Relaxed structures from a DFT study of Ta(C2H4)(CH3)3Cl adsorbed on Al-terminated Al3Ta(110)

They can include metastable forms and reference structures, such as a clean host or a free molecule. Learned potentials proposed many of the starting structures, and made any amorphous part.

A slab (Al66C5ClH13Ta19), relaxed in rev-vdW-DF2 with the first 48 atoms held:
104
Lattice="10.8783 0 0 -2.7196 12.8247 0 0 0 25" pbc="T T F"
Al 1.36 2.138 6
Al 4.079 2.138 6
Al 6.799 2.138 6
Al 9.518 2.138 6
Al -1.36 6.412 6
Al 1.36 6.412 6
Al 4.079 6.412 6
Al 6.799 6.412 6
Al -1.36 10.687 6
Al 1.36 10.687 6
Al 4.079 10.687 6
Al 6.799 10.687 6
Al 0 0 7.36
Ta 2.72 0 7.36
Al 5.439 0 7.36
Ta 8.159 0 7.36
Ta 0 4.275 7.36
Al 2.72 4.275 7.36
Ta 5.439 4.275 7.36
Al 8.159 4.275 7.36
Al 0 8.55 7.36
Ta 2.72 8.55 7.36
Al 5.439 8.55 7.36
Ta 8.159 8.55 7.36
Al 1.36 2.138 8.72
Al 4.079 2.138 8.72
Al 6.799 2.138 8.72
Al 9.518 2.138 8.72
Al -1.36 6.412 8.72
Al 1.36 6.412 8.72
Al 4.079 6.412 8.72
Al 6.799 6.412 8.72
Al -1.36 10.687 8.72
Al 1.36 10.687 8.72
Al 4.079 10.687 8.72
Al 6.799 10.687 8.72
Ta 0 0 10.079
Al 2.72 0 10.079
Ta 5.439 0 10.079
Al 8.159 0 10.079
Al 0 4.275 10.079
Ta 2.72 4.275 10.079
Al 5.439 4.275 10.079
Ta 8.159 4.275 10.079
Ta 0 8.55 10.079
Al 2.72 8.55 10.079
Ta 5.439 8.55 10.079
Al 8.159 8.55 10.079
Al 1.361 2.131 11.369
Al 4.078 2.147 11.431
Al 9.514 2.127 11.389
Al 1.363 6.421 11.391
Al 6.796 6.404 11.413
Al 9.516 6.417 11.38
Al -1.361 10.684 11.413
Al 1.361 10.696 11.415
Al 4.079 10.689 11.419
Al 6.794 10.679 11.418
Al 6.793 2.143 11.458
Al 4.081 6.407 11.455
Ta 2.711 0.02 12.771
Ta 8.159 0.011 12.79
Ta 0.006 4.275 12.761
Ta 5.43 4.284 12.83
Ta 2.715 8.542 12.784
Ta 8.164 8.521 12.779
Al 8.171 4.266 12.926
Al 2.709 4.279 13.006
Al 5.439 8.493 13.037
Al 0.001 8.579 12.983
Al 8.151 12.788 12.982
Al 5.448 0.059 13.056
Al 1.305 2.12 13.955
Al 9.52 2.127 14
Al -1.319 6.423 13.993
Al 1.339 6.432 14.001
Al 1.36 10.694 14.049
Al 6.854 6.364 14.106
Al -1.363 10.684 14.052
Al 4.079 10.684 14.055
Al 6.796 10.676 14.057
Al 4.048 2.103 14.173
Al 6.787 2.242 14.23
Al 4.048 6.405 14.251
Ta 5.162 4.185 15.828
H 2.281 4.084 15.943
H 2.962 1.724 15.956
H 7.206 1.299 16.055
C 6.864 2.322 16.337
Cl 7.229 5.752 16.288
C 4.199 6.492 16.309
H 4.729 7.462 16.349
C 3.685 2.463 16.35
C 3.144 3.818 16.572
H 3.152 6.634 16.616
H 7.761 2.851 16.689
H 4.661 5.922 17.139
H 4.197 1.967 17.182
H 6.22 2.1 17.19
H 3.019 4.167 17.602
C 5.569 4.136 18.105
H 6.637 4.022 18.337
H 5.036 3.288 18.567
H 5.228 5.041 18.639

A slab (Al66C5ClH13Ta19), relaxed in rev-vdW-DF2 with the first 48 atoms held:
104
Lattice="10.8783 0 0 -2.7196 12.8247 0 0 0 25" pbc="T T F"
Al 1.36 2.138 6
Al 4.079 2.138 6
Al 6.799 2.138 6
Al 9.518 2.138 6
Al -1.36 6.412 6
Al 1.36 6.412 6
Al 4.079 6.412 6
Al 6.799 6.412 6
Al -1.36 10.687 6
Al 1.36 10.687 6
Al 4.079 10.687 6
Al 6.799 10.687 6
Al 0 0 7.36
Ta 2.72 0 7.36
Al 5.439 0 7.36
Ta 8.159 0 7.36
Ta 0 4.275 7.36
Al 2.72 4.275 7.36
Ta 5.439 4.275 7.36
Al 8.159 4.275 7.36
Al 0 8.55 7.36
Ta 2.72 8.55 7.36
Al 5.439 8.55 7.36
Ta 8.159 8.55 7.36
Al 1.36 2.138 8.72
Al 4.079 2.138 8.72
Al 6.799 2.138 8.72
Al 9.518 2.138 8.72
Al -1.36 6.412 8.72
Al 1.36 6.412 8.72
Al 4.079 6.412 8.72
Al 6.799 6.412 8.72
Al -1.36 10.687 8.72
Al 1.36 10.687 8.72
Al 4.079 10.687 8.72
Al 6.799 10.687 8.72
Ta 0 0 10.079
Al 2.72 0 10.079
Ta 5.439 0 10.079
Al 8.159 0 10.079
Al 0 4.275 10.079
Ta 2.72 4.275 10.079
Al 5.439 4.275 10.079
Ta 8.159 4.275 10.079
Ta 0 8.55 10.079
Al 2.72 8.55 10.079
Ta 5.439 8.55 10.079
Al 8.159 8.55 10.079
Al 1.36 2.128 11.377
Al 4.076 2.146 11.431
Al 9.515 2.128 11.382
Al 1.36 6.422 11.389
Al 4.078 6.411 11.441
Al 6.795 6.405 11.442
Al 9.515 6.418 11.375
Al -1.36 10.684 11.416
Al 1.362 10.698 11.416
Al 4.081 10.689 11.42
Al 6.797 10.677 11.421
Al 6.795 2.142 11.453
Ta 2.717 0.019 12.777
Ta 8.165 0.016 12.797
Ta 0.006 4.271 12.758
Ta 5.413 4.289 12.832
Ta 2.716 8.545 12.781
Ta 8.161 8.511 12.791
Al 8.171 4.266 12.897
Al 2.7 4.279 12.974
Al 5.444 8.482 13.035
Al 0 8.581 12.981
Al 8.16 12.785 12.986
Al 5.451 0.064 13.068
Al 1.331 2.12 13.974
Al 9.544 2.12 13.989
Al -1.32 6.426 13.978
Al 1.329 6.432 14
Al -1.364 10.68 14.057
Al 1.363 10.695 14.051
Al 4.082 10.684 14.056
Al 6.798 10.675 14.064
Al 4.083 2.135 14.163
Al 6.824 2.239 14.232
Al 6.851 6.3 14.207
Al 4.026 6.431 14.213
H 2.338 4.043 15.74
Ta 5.246 4.314 15.686
H 3.194 1.724 16.016
H 8.176 5.374 16.177
C 7.149 5.774 16.212
C 3.844 2.568 16.324
C 6.974 2.621 16.265
C 4.308 6.536 16.273
H 4.848 7.501 16.272
H 8.031 2.92 16.357
C 3.2 3.89 16.404
H 6.889 1.548 16.521
H 3.25 6.723 16.519
H 7.192 6.831 16.535
H 6.718 5.311 17.137
H 4.395 2.228 17.208
H 6.491 3.079 17.165
H 4.683 6.006 17.176
H 3.047 4.322 17.398
Cl 5.374 4.312 18.533

A slab (Al66C5ClH13Ta19), relaxed in rev-vdW-DF2 with the first 48 atoms held:
104
Lattice="10.8783 0 0 -2.7196 12.8247 0 0 0 25" pbc="T T F"
Al 1.36 2.138 6
Al 4.079 2.138 6
Al 6.799 2.138 6
Al 9.518 2.138 6
Al -1.36 6.412 6
Al 1.36 6.412 6
Al 4.079 6.412 6
Al 6.799 6.412 6
Al -1.36 10.687 6
Al 1.36 10.687 6
Al 4.079 10.687 6
Al 6.799 10.687 6
Al 0 0 7.36
Ta 2.72 0 7.36
Al 5.439 0 7.36
Ta 8.159 0 7.36
Ta 0 4.275 7.36
Al 2.72 4.275 7.36
Ta 5.439 4.275 7.36
Al 8.159 4.275 7.36
Al 0 8.55 7.36
Ta 2.72 8.55 7.36
Al 5.439 8.55 7.36
Ta 8.159 8.55 7.36
Al 1.36 2.138 8.72
Al 4.079 2.138 8.72
Al 6.799 2.138 8.72
Al 9.518 2.138 8.72
Al -1.36 6.412 8.72
Al 1.36 6.412 8.72
Al 4.079 6.412 8.72
Al 6.799 6.412 8.72
Al -1.36 10.687 8.72
Al 1.36 10.687 8.72
Al 4.079 10.687 8.72
Al 6.799 10.687 8.72
Ta 0 0 10.079
Al 2.72 0 10.079
Ta 5.439 0 10.079
Al 8.159 0 10.079
Al 0 4.275 10.079
Ta 2.72 4.275 10.079
Al 5.439 4.275 10.079
Ta 8.159 4.275 10.079
Ta 0 8.55 10.079
Al 2.72 8.55 10.079
Ta 5.439 8.55 10.079
Al 8.159 8.55 10.079
Al 1.36 2.145 11.398
Al 4.08 2.133 11.378
Al 6.802 2.128 11.396
Al -1.359 6.407 11.416
Al 4.073 6.42 11.395
Al 6.799 6.416 11.385
Al -1.362 10.69 11.414
Al 1.362 10.677 11.418
Al 4.077 10.682 11.419
Al 6.794 10.698 11.413
Al 9.518 2.147 11.465
Al 1.354 6.404 11.472
Ta 2.728 0.01 12.776
Ta 8.153 0.014 12.787
Ta -0.014 4.285 12.84
Ta 5.442 4.268 12.76
Ta 2.713 8.515 12.809
Ta 8.143 8.547 12.76
Al 2.733 4.277 12.91
Al -0.003 0.056 13.048
Al 8.143 4.26 13.026
Al 0.004 8.51 12.99
Al 5.428 8.571 12.982
Al 2.724 12.789 12.985
Al 4.122 2.118 13.99
Al 6.785 2.117 14.011
Al 4.092 6.412 14.016
Al 6.749 6.424 13.989
Al -1.363 10.688 14.047
Al 6.802 10.693 14.05
Al 1.404 2.156 14.064
Al 9.446 6.505 14.133
Al 1.351 10.68 14.064
Al 4.073 10.681 14.059
Al 9.502 2.157 14.288
Al 1.382 6.259 14.263
Ta -0.36 4.51 15.779
H 7.737 3.848 16.102
H -0.318 7.775 16.067
Cl 1.771 2.668 16.222
C -1.04 6.948 16.153
H 8.822 7.377 16.189
H 2.529 5.362 16.328
C 9.704 2.17 16.391
H 10.288 1.238 16.467
C 8.401 4.62 16.52
H 7.854 5.572 16.47
C 1.529 5.784 16.505
H 8.669 1.986 16.713
H 1.593 6.872 16.657
H -0.916 6.489 17.139
H 10.148 2.793 17.207
H 8.525 4.39 17.597
C 0.786 5.053 17.585
H 1.356 4.278 18.101
H 0.275 5.694 18.314
